Relaxed structures: Im-3m Li(110) on Pm-3m YPd3(111)

10 cells of Li(110) on 3 of YPd3(111), with [1-13] along [10-1]; the film is strained by +1.8% and −0.3% in the plane and −0.8% along its normal. The learned potential PET-MAD placed the film on the substrate, for up to three pairs of terminations. DFT then relaxed up to 6 Å on each side of the interface, with the rest of the substrate held and the rest of the film rigid, and the same atoms of each slab alone.

The interface (Li50Pd45Y15), relaxed in r2SCAN+rVV10:
110
Lattice="5.7742 0 0 -2.8871 15.0018 0 0 0 34.56" pbc="T T F"
Y 0.001 3.341 6.626
Y 2.888 8.342 6.626
Y 0.001 13.343 6.626
Pd 1.441 0.837 6.736
Pd 4.325 0.841 6.736
Pd 2.886 3.338 6.735
Pd 1.438 5.841 6.736
Pd 4.328 5.838 6.736
Pd -0.001 8.339 6.735
Pd -1.449 10.842 6.736
Pd 1.441 10.838 6.736
Pd 2.886 13.339 6.735
Y 5.77 0.002 9.035
Pd 1.431 2.51 9.017
Pd 4.341 2.512 9.016
Pd -0.003 4.99 9.017
Y 2.882 5.003 9.035
Pd 1.454 7.513 9.016
Pd 4.318 7.51 9.017
Y -0.005 10.003 9.035
Pd 2.884 9.991 9.017
Pd -1.433 12.513 9.016
Pd 1.431 12.511 9.017
Pd -0.003 14.992 9.017
Pd 0 1.667 11.373
Y 2.887 1.667 11.373
Pd 1.444 4.167 11.373
Pd 4.331 4.167 11.373
Y 0 6.668 11.373
Pd 2.887 6.668 11.373
Pd -1.443 9.168 11.373
Pd 1.444 9.168 11.373
Pd 0 11.668 11.373
Y 2.887 11.668 11.373
Pd -1.443 14.168 11.373
Pd 1.444 14.168 11.373
Pd 4.328 0.85 13.731
Pd 1.464 0.851 13.732
Pd 2.88 3.309 13.742
Pd 1.423 5.829 13.698
Pd 4.327 5.836 13.704
Pd 0.003 8.349 13.748
Y 2.903 8.334 13.693
Pd -1.426 10.824 13.709
Pd 1.419 10.839 13.729
Y -0.005 13.336 13.724
Pd 2.867 13.334 13.697
Y -0.004 3.325 13.791
Y 0.057 -0.001 15.921
Y 2.849 4.999 15.909
Pd 1.489 7.526 16.023
Pd 2.868 10.041 15.98
Pd -1.551 12.451 16.006
Pd -0.034 5.112 16.085
Pd -1.397 7.495 16.133
Y -0.013 10.008 16.104
Pd 1.404 12.511 16.133
Pd 0.055 14.977 16.123
Pd 4.309 2.491 16.216
Pd 1.471 2.482 16.293
Li 3.037 8.633 18.022
Li 2.672 11.405 18.033
Li 0.508 7.114 18.16
Li -0.588 12.92 18.154
Li 2.342 0.762 18.32
Li 0.409 4.2 18.274
Li -0.294 1.796 18.445
Li 3.092 3.229 18.451
Li 1.794 13.938 18.515
Li 3.78 6.148 18.553
Li -0.104 10.065 19.819
Li 1.781 5.605 20.748
Li -1.984 14.495 20.726
Li 4.003 0.972 20.874
Li 1.373 2.542 20.863
Li 4.503 4.149 20.887
Li -0.763 7.265 20.936
Li 2.334 8.613 20.852
Li 3.247 11.532 20.859
Li 0.592 12.866 20.955
Li 2.362 0.32 23.278
Li -0.236 1.82 23.278
Li 2.94 3.321 23.278
Li 0.342 4.821 23.278
Li 3.517 6.321 23.278
Li 0.919 7.821 23.278
Li -1.679 9.321 23.278
Li 1.496 10.822 23.278
Li -1.102 12.322 23.278
Li 2.074 13.822 23.278
Li 3.956 1.061 25.681
Li 1.357 2.561 25.681
Li 4.533 4.061 25.681
Li 1.935 5.562 25.681
Li -0.664 7.062 25.681
Li 2.512 8.562 25.681
Li -0.086 10.062 25.681
Li 3.089 11.562 25.681
Li 0.491 13.063 25.681
Li -2.107 14.563 25.681
Li 2.364 0.317 28.031
Li -0.235 1.817 28.031
Li 2.941 3.317 28.031
Li 0.343 4.817 28.031
Li 3.518 6.317 28.031
Li 0.92 7.817 28.031
Li -1.678 9.318 28.031
Li 1.497 10.818 28.031
Li -1.101 12.318 28.031
Li 2.075 13.818 28.031

The strained slab of Im-3m Li(110) alone (Li50), relaxed in r2SCAN+rVV10:
50
Lattice="5.7742 0 0 -2.8871 15.0018 0 0 0 23.04" pbc="T T F"
Li 2.36 0.323 6.77
Li -0.238 1.823 6.77
Li 2.938 3.323 6.77
Li 0.34 4.824 6.77
Li 3.515 6.324 6.77
Li 0.917 7.824 6.77
Li -1.681 9.324 6.77
Li 1.494 10.824 6.77
Li -1.104 12.325 6.77
Li 2.072 13.825 6.77
Li 3.952 1.07 9.119
Li 1.353 2.57 9.119
Li 4.529 4.07 9.119
Li 1.931 5.57 9.119
Li -0.668 7.071 9.119
Li 2.508 8.571 9.119
Li -0.091 10.071 9.119
Li 3.085 11.571 9.119
Li 0.487 13.071 9.119
Li -2.111 14.571 9.119
Li 2.36 0.325 11.517
Li -0.238 1.826 11.517
Li 2.938 3.326 11.517
Li 0.339 4.826 11.517
Li 3.515 6.326 11.517
Li 0.917 7.826 11.517
Li -1.682 9.326 11.517
Li 1.494 10.827 11.517
Li -1.104 12.327 11.517
Li 2.072 13.827 11.517
Li 3.953 1.066 13.92
Li 1.355 2.567 13.92
Li 4.531 4.067 13.92
Li 1.932 5.567 13.92
Li -0.666 7.067 13.92
Li 2.51 8.567 13.92
Li -0.089 10.067 13.92
Li 3.087 11.568 13.92
Li 0.489 13.068 13.92
Li -2.11 14.568 13.92
Li 2.361 0.322 16.27
Li -0.237 1.822 16.27
Li 2.939 3.322 16.27
Li 0.34 4.822 16.27
Li 3.516 6.322 16.27
Li 0.918 7.823 16.27
Li -1.681 9.323 16.27
Li 1.495 10.823 16.27
Li -1.103 12.323 16.27
Li 2.073 13.823 16.27
